Relaxed surfaces of SmPt4In (F-43m)

Miller indices refer to the conventional cell with roughly a = 7.6 Å. A slab's termination, or an adsorbate's site, needn't be the most stable one. Unless it was free, the lattice is the bulk crystal's, which may come from another functional.

A (111) slab (4 In, 16 Pt and 4 Sm atoms), relaxed in RPBE with the first 12 atoms held:
24
Lattice="5.4702 0 0 0 9.4747 0 0 0 24.3929" pbc="T T F"
Pt 2.735 0.006 10.524
Pt 1.373 2.366 10.524
Pt 4.097 2.366 10.524
Pt 0 4.743 10.524
Pt 1.362 7.103 10.524
Pt 4.108 7.103 10.524
In 0 0 12.196
In 2.735 4.737 12.196
Pt 2.735 1.579 12.748
Pt 0 6.316 12.748
Sm 0 3.158 13.313
Sm 2.735 7.896 13.313
In 2.735 1.636 7.716
Pt 0 2.799 8.23
Pt 2.735 8.256 8.221
Sm 0 9.38 8.927
Sm 2.735 4.754 9.033
Pt 0 7.97 14.804
Pt 1.327 0.83 14.908
Pt 4.143 0.83 14.908
Pt 1.373 5.468 14.884
Pt 4.097 5.468 14.884
Pt 2.735 3.172 14.973
In 0 3.121 16.555

A (111) slab (4 In, 16 Pt and 4 Sm atoms), relaxed in RPBE with the first 13 atoms held:
24
Lattice="5.4702 0 0 0 9.4747 0 0 0 24.3929" pbc="T T F"
In 0 3.121 6.588
Pt 1.327 0.83 8.235
Pt 4.143 0.83 8.235
Pt 2.735 3.172 8.169
Pt 1.373 5.468 8.259
Pt 4.097 5.468 8.259
Pt 0 7.97 8.339
Sm 0 3.158 9.83
Sm 2.735 7.896 9.83
Pt 2.735 1.579 10.395
Pt 0 6.316 10.395
In 0 0 10.946
In 2.735 4.737 10.946
Pt 2.735 9.417 12.459
Pt 1.384 2.337 12.613
Pt 4.086 2.337 12.613
Pt 0 4.69 12.696
Pt 1.377 7.023 12.664
Pt 4.093 7.023 12.664
Sm 2.735 4.695 14.139
Sm 0 9.358 14.188
Pt 0 2.76 14.911
Pt 2.735 8.313 14.856
In 2.735 1.603 15.443

A (111) slab with C added as an adsorbate (1 C, 4 In, 16 Pt and 4 Sm atoms), relaxed in RPBE with the first 15 atoms held:
25
Lattice="5.4702 0 0 0 9.4747 0 0 0 24.3929" pbc="T T F"
In 2.735 1.636 6.466
Pt 0 2.799 6.98
Pt 2.735 8.256 6.971
Sm 0 9.38 7.677
Sm 2.735 4.754 7.783
Pt 2.735 0.006 9.274
Pt 1.373 2.366 9.274
Pt 4.097 2.366 9.274
Pt 0 4.743 9.274
Pt 1.362 7.103 9.274
Pt 4.108 7.103 9.274
In 0 0 10.946
In 2.735 4.737 10.946
Pt 2.735 1.579 11.498
Pt 0 6.316 11.498
Sm 0 3.085 12.068
Sm 2.735 7.831 12.197
Pt 1.4 5.339 13.591
Pt 4.071 5.339 13.591
Pt 1.398 0.697 13.741
Pt 4.073 0.697 13.741
Pt 2.735 3.051 13.777
Pt 0 7.657 13.861
C 0 9.336 14.782
In 0 3.658 15.472

A (111) slab with C added as an adsorbate (1 C, 4 In, 16 Pt and 4 Sm atoms), relaxed in RPBE with the first 15 atoms held:
25
Lattice="5.4702 0 0 0 9.4747 0 0 0 24.3929" pbc="T T F"
In 2.735 1.636 6.466
Pt 0 2.799 6.98
Pt 2.735 8.256 6.971
Sm 0 9.38 7.677
Sm 2.735 4.754 7.783
Pt 2.735 0.006 9.274
Pt 1.373 2.366 9.274
Pt 4.097 2.366 9.274
Pt 0 4.743 9.274
Pt 1.362 7.103 9.274
Pt 4.108 7.103 9.274
In 0 0 10.946
In 2.735 4.737 10.946
Pt 2.735 1.579 11.498
Pt 0 6.316 11.498
Sm 0 3.151 12.042
Sm 2.735 7.857 12.237
Pt 1.338 0.755 13.633
Pt 4.132 0.755 13.633
Pt 2.735 3.121 13.709
Pt 1.405 5.426 13.802
Pt 4.066 5.426 13.802
Pt 0 7.921 13.779
C 0 6.304 14.88
In 0 2.722 15.382

A (111) slab (4 In, 16 Pt and 4 Sm atoms), relaxed in RPBE with the first 15 atoms held:
24
Lattice="5.4702 0 0 0 9.4747 0 0 0 24.3929" pbc="T T F"
In 2.735 1.636 6.466
Pt 0 2.799 6.98
Pt 2.735 8.256 6.971
Sm 0 9.38 7.677
Sm 2.735 4.754 7.783
Pt 2.735 0.006 9.274
Pt 1.373 2.366 9.274
Pt 4.097 2.366 9.274
Pt 0 4.743 9.274
Pt 1.362 7.103 9.274
Pt 4.108 7.103 9.274
In 0 0 10.946
In 2.735 4.737 10.946
Pt 2.735 1.579 11.498
Pt 0 6.316 11.498
Sm 0 3.131 12.009
Sm 2.735 7.881 12.272
Pt 1.372 5.412 13.625
Pt 4.098 5.412 13.625
Pt 0 7.913 13.615
Pt 1.323 0.792 13.65
Pt 4.148 0.792 13.65
Pt 2.735 3.121 13.752
In 0 3.145 15.256

A (111) slab with CH3 added as an adsorbate (1 C, 3 H, 4 In, 16 Pt and 4 Sm atoms), relaxed in RPBE with the first 13 atoms held:
28
Lattice="5.4702 0 0 0 9.4747 0 0 0 24.3929" pbc="T T F"
In 0 3.121 6.588
Pt 1.327 0.83 8.235
Pt 4.143 0.83 8.235
Pt 2.735 3.172 8.169
Pt 1.373 5.468 8.259
Pt 4.097 5.468 8.259
Pt 0 7.97 8.339
Sm 0 3.158 9.83
Sm 2.735 7.896 9.83
Pt 2.735 1.579 10.395
Pt 0 6.316 10.395
In 0 0 10.946
In 2.735 4.737 10.946
Pt 4.282 2.175 12.534
Pt 2.574 0.029 12.608
Pt 1.565 2.605 12.625
Pt 1.364 7.012 12.609
Pt 4.085 7.165 12.563
Pt 5.313 4.724 12.704
Sm 2.744 4.936 14.23
Sm 5.446 9.288 14.213
Pt 0.001 2.707 14.881
Pt 2.719 7.994 14.885
In 2.73 1.592 15.245
H 1.975 5.986 16.647
C 2.789 6.748 16.593
H 3.754 6.212 16.711
H 2.664 7.336 17.515

A (111) slab (8 In, 32 Pt and 8 Sm atoms), relaxed in r2SCAN with the first 26 atoms held:
48
Lattice="5.3908 0 0 0 9.3371 0 0 0 33.0662" pbc="T T F"
In 0 0 12.132
In 2.695 4.669 12.132
Pt 2.695 1.556 12.675
Pt 0 6.225 12.675
Sm 0 3.112 13.232
Sm 2.695 7.781 13.232
Pt 1.342 0.775 14.885
Pt 4.049 0.775 14.885
Pt 2.695 3.119 14.885
Pt 1.353 5.443 14.885
Pt 4.037 5.443 14.885
Pt 0 7.788 14.885
In 0 3.112 16.533
In 2.695 7.781 16.533
Pt 0 0 17.076
Pt 2.695 4.669 17.076
Sm 2.695 1.556 17.633
Sm 0 6.225 17.633
Pt 0 1.563 19.286
Pt 1.342 3.887 19.286
Pt 4.049 3.887 19.286
Pt 2.695 6.231 19.286
Pt 1.353 8.556 19.286
Pt 4.037 8.556 19.286
In 2.695 1.556 20.935
In 0 6.225 20.935
In 2.695 1.568 7.747
Pt 0 2.679 8.201
Pt 2.695 8.181 8.262
Sm 0 9.183 8.903
Sm 2.695 4.633 8.958
Pt 0 4.602 10.403
Pt 1.358 6.904 10.436
Pt 4.033 6.904 10.436
Pt 1.359 2.282 10.486
Pt 4.032 2.282 10.486
Pt 2.695 9.251 10.646
Pt 0 3.068 21.437
Pt 2.695 7.881 21.481
Sm 0 9.318 21.938
Sm 2.695 4.632 22.178
Pt 0 4.635 23.532
Pt 1.354 2.185 23.563
Pt 4.037 2.185 23.563
Pt 1.304 6.966 23.562
Pt 4.087 6.966 23.562
Pt 2.695 9.255 23.836
In 0 9.262 25.112

A (111) slab (4 In, 16 Pt and 4 Sm atoms), relaxed in r2SCAN with the first 12 atoms held:
24
Lattice="5.3908 0 0 -2.6954 4.6686 0 0 0 31.418" pbc="T T F"
In 0 0 12.132
Pt 2.695 1.556 12.675
Sm 0 3.112 13.232
Pt 1.342 0.775 14.885
Pt 4.049 0.775 14.885
Pt 2.695 3.119 14.885
In 0 3.112 16.533
Pt 0 0 17.076
Sm 2.695 1.556 17.633
Pt 0 1.563 19.286
Pt -1.342 3.887 19.286
Pt 1.342 3.887 19.286
In 2.695 1.556 7.854
Pt 0 3.112 8.224
Sm 0 0 8.944
Pt 2.695 0.006 10.473
Pt 1.353 2.331 10.473
Pt 4.038 2.331 10.473
In 2.695 1.556 20.951
Pt 0 3.112 21.423
Sm 0 0 22.141
Pt 2.695 0.025 23.542
Pt 1.369 2.322 23.542
Pt 4.022 2.322 23.542

A (100) slab (8 In, 32 Pt and 8 Sm atoms), relaxed in r2SCAN with the first 22 atoms held:
48
Lattice="7.6237 0 0 0 7.6237 0 0 0 30.7074" pbc="T T F"
Pt 0.949 0.949 12.491
Pt 2.863 2.863 12.491
Pt 4.761 4.761 12.491
Pt 6.675 6.675 12.491
In 5.718 1.906 13.448
In 1.906 5.718 13.448
Pt 2.863 0.949 14.405
Pt 0.949 2.863 14.405
Pt 6.675 4.761 14.405
Pt 4.761 6.675 14.405
Sm 0 0 15.354
Sm 3.812 3.812 15.354
Pt 4.761 0.949 16.303
Pt 6.675 2.863 16.303
Pt 0.949 4.761 16.303
Pt 2.863 6.675 16.303
In 1.906 1.906 17.26
In 5.718 5.718 17.26
Pt 6.675 0.949 18.217
Pt 4.761 2.863 18.217
Pt 2.863 4.761 18.217
Pt 0.949 6.675 18.217
Sm 0 0 8.126
Pt 4.879 0.702 8.771
Pt 6.921 2.744 8.771
Pt 0.702 4.879 8.771
Pt 2.744 6.921 8.771
In 2.312 2.312 9.047
In 5.312 5.312 9.047
Pt 4.76 2.863 10.472
Pt 2.863 4.76 10.472
Pt 6.648 0.975 10.741
Pt 0.975 6.648 10.741
Sm 3.812 0 11.497
Sm 0 3.812 11.497
Sm 3.812 0 19.21
Sm 0 3.812 19.21
Pt 2.837 2.837 19.967
Pt 4.787 4.787 19.967
Pt 0.948 0.948 20.235
Pt 6.675 6.675 20.235
In 6.123 1.5 21.66
In 1.5 6.123 21.66
Pt 3.109 1.067 21.937
Pt 1.067 3.109 21.937
Pt 6.556 4.514 21.937
Pt 4.514 6.556 21.937
Sm 3.812 3.812 22.581

A (110) slab (5 In, 20 Pt and 5 Sm atoms), relaxed in r2SCAN with the first 12 atoms held:
30
Lattice="5.3908 0 0 0 7.6237 0 0 0 27.595" pbc="T T F"
Pt 0 2.863 11.779
Pt 2.695 6.675 11.767
Sm 0 0 13.121
In 2.695 1.906 13.121
Pt 1.342 4.761 13.121
Pt 4.049 4.761 13.121
Pt 0 2.863 14.463
Pt 2.695 6.675 14.474
Pt 1.353 0.949 15.816
Pt 4.037 0.949 15.816
Sm 2.695 3.812 15.816
In 0 5.718 15.816
In 2.695 2.145 7.762
Sm 0 7.577 7.925
Pt 1.35 4.778 8.146
Pt 4.041 4.778 8.146
Pt 0 2.65 8.898
Pt 2.695 6.919 8.898
Pt 1.35 0.944 10.488
Pt 4.041 0.944 10.488
In 0 5.708 10.533
Sm 2.695 3.812 10.558
Pt 0 2.957 17.091
Pt 2.695 6.649 17.081
Sm 0 0.126 18.47
Pt 1.364 4.809 18.491
Pt 4.027 4.809 18.491
Pt 2.695 7.096 19.626
In 2.695 2.236 19.695
Pt 0 2.746 19.689

A (311) slab (5 In, 20 Pt and 5 Sm atoms), relaxed in r2SCAN with the first 11 atoms held:
30
Lattice="5.3908 0 0 -2.6954 8.9396 0 0 0 26.0924" pbc="T T F"
Pt 1.353 2.843 11.183
Pt 4.037 2.843 11.183
Pt 0 7.311 11.173
In 2.695 5.689 11.467
Pt 2.695 0.82 12.327
Sm 0 4.876 13.19
Pt 2.695 3.247 13.472
Pt -1.353 7.719 13.481
Pt 1.353 7.719 13.481
In 0 1.625 13.765
Pt 2.695 5.696 14.626
Pt 0.002 0.016 7.938
In 2.697 0.212 8.04
Sm 2.696 3.958 8.778
Pt -0.002 2.375 8.877
Pt -1.382 6.844 8.951
Pt 1.381 6.846 8.951
Pt 0.001 4.853 10.014
Sm 0.001 0.056 10.835
Sm 2.697 0.795 15.432
Pt 2.697 8.271 15.68
Pt 1.34 3.574 15.758
Pt 4.059 3.579 15.751
In 0.002 6.51 16.132
Pt -0.006 1.656 17.11
Sm 2.697 5.638 17.661
Pt 0 4.33 17.947
Pt -1.285 8.421 17.909
Pt 1.292 8.409 17.911
In 2.695 2.21 18.419

A (331) slab (6 In, 24 Pt and 6 Sm atoms), relaxed in r2SCAN with the first 14 atoms held:
36
Lattice="5.3908 0 0 2.6954 11.7489 0 0 0 25.74" pbc="T T F"
Pt 5.391 3.715 11.014
Sm 5.391 8.657 11.228
Pt 2.695 0.003 11.877
Pt 4.049 5.871 11.885
Pt 6.733 5.871 11.885
In 2.695 3.092 12.54
Pt 2.695 8.044 12.763
Sm 5.391 1.237 12.977
Pt 5.391 4.331 13.626
Pt 4.037 10.199 13.634
Pt 6.744 10.199 13.634
In 5.391 7.42 14.289
Pt 2.695 0.624 14.512
Sm 2.695 5.565 14.726
Sm 5.343 0.109 8.037
Pt 5.333 3.588 8.446
Pt 6.482 8.818 8.609
In 5.234 6.374 8.702
Pt 3.78 9.253 8.699
Pt 5.48 11.205 9.183
Sm 2.641 4.322 9.514
Pt 2.713 7.237 9.998
Pt 1.293 1.527 10.096
Pt 3.988 1.634 10.135
In 2.682 10.512 10.945
Pt 1.504 2.902 15.338
Pt 2.721 8.675 15.295
Pt 4.22 2.673 15.424
Pt 5.333 5.029 16.221
Sm 5.315 10.02 16.437
Pt 6.553 7.252 16.895
Pt 3.862 7.072 17.048
Pt 2.65 1.183 17.091
In 5.357 0.554 17.244
In 3.142 3.968 17.716
Pt 2.595 9.578 17.707

A (211) slab (7 In, 28 Pt and 7 Sm atoms), relaxed in r2SCAN with the first 18 atoms held:
42
Lattice="5.3908 0 0 0 13.2047 0 0 0 25.5719" pbc="T T F"
Pt 1.342 7.15 10.842
Pt 4.049 7.15 10.842
Sm 0 0 11.617
Pt 0 4.959 11.617
In 0 9.903 11.617
Pt 2.695 11.552 11.611
Pt 1.353 2.749 12.399
Pt 4.037 2.749 12.399
Pt 2.695 0.557 13.173
In 2.695 5.502 13.173
Pt 0 7.15 13.167
Sm 2.695 8.803 13.173
Pt 1.342 11.552 13.955
Pt 4.049 11.552 13.955
In 0 1.1 14.73
Pt 2.695 2.749 14.723
Sm 0 4.402 14.73
Pt 0 9.36 14.73
Pt 1.377 2.949 7.879
Pt 4.014 2.949 7.879
In 0 5.374 8.066
In 2.695 0.516 8.314
Pt 0 0.6 8.587
Pt 2.695 6.717 8.553
Sm 0 8.73 8.717
Pt 1.312 11.548 9.337
Pt 4.079 11.548 9.337
Pt 2.695 9.33 10.001
Pt 0 2.753 10.134
Sm 2.695 4.272 10.116
Pt 1.358 7.123 15.434
Pt 4.033 7.123 15.434
Sm 2.695 0.053 16.263
Pt 2.695 5.028 16.326
In 2.695 10.025 16.386
Pt 0 11.373 16.418
Pt 1.312 2.87 17.026
Pt 4.079 2.87 17.026
Pt 0 0.574 17.357
Sm 0 8.718 17.615
Pt 2.695 7.51 17.714
In 0 5.243 17.951

A (210) slab (7 In, 28 Pt and 7 Sm atoms), relaxed in r2SCAN with the first 15 atoms held:
42
Lattice="7.6237 0 0 -3.8119 8.5236 0 0 0 26.9722" pbc="T T F"
Pt 0.949 3.834 11.56
Pt 2.863 8.092 11.567
Sm 0 6.819 11.992
Pt 4.761 1.28 12.423
Pt 2.863 5.546 12.416
In -1.906 4.262 12.844
Pt 2.863 2.978 13.272
Pt -2.863 7.243 13.265
Sm 0 1.705 13.696
Pt 2.863 0.432 14.121
Pt 0.949 4.69 14.128
In 1.906 7.671 14.549
Pt 4.761 2.129 14.97
Pt -0.949 6.387 14.977
Sm 3.812 5.114 15.401
In -0.918 4.57 7.328
Pt 4.345 5.666 8.343
Pt 2.549 1.216 8.746
In 1.672 5.89 8.726
Sm 7.556 0.039 8.768
Pt 0.893 3.229 8.923
Pt -0.814 7.058 8.919
Pt 4.783 0.233 9.805
Pt -1.141 4.651 10.075
Sm 3.763 3.437 10.269
Pt -0.928 2.087 10.696
Pt -2.817 6.58 10.751
In 1.866 0.887 11.294
Pt -0.986 3.838 15.717
Pt -2.943 8.09 15.796
In 1.857 2.538 16.09
Pt 0.955 5.407 16.622
Pt 6.685 1.324 16.705
Sm -0.071 8.486 17.126
Pt 2.677 7.28 17.42
Pt 4.788 3.171 17.557
Pt 0.962 0.217 18.353
Pt 2.942 4.838 18.359
Pt 2.542 2.228 18.642
Sm -0.113 3.452 18.583
In -2.322 6.134 18.808
Pt 0.407 6.253 19.008
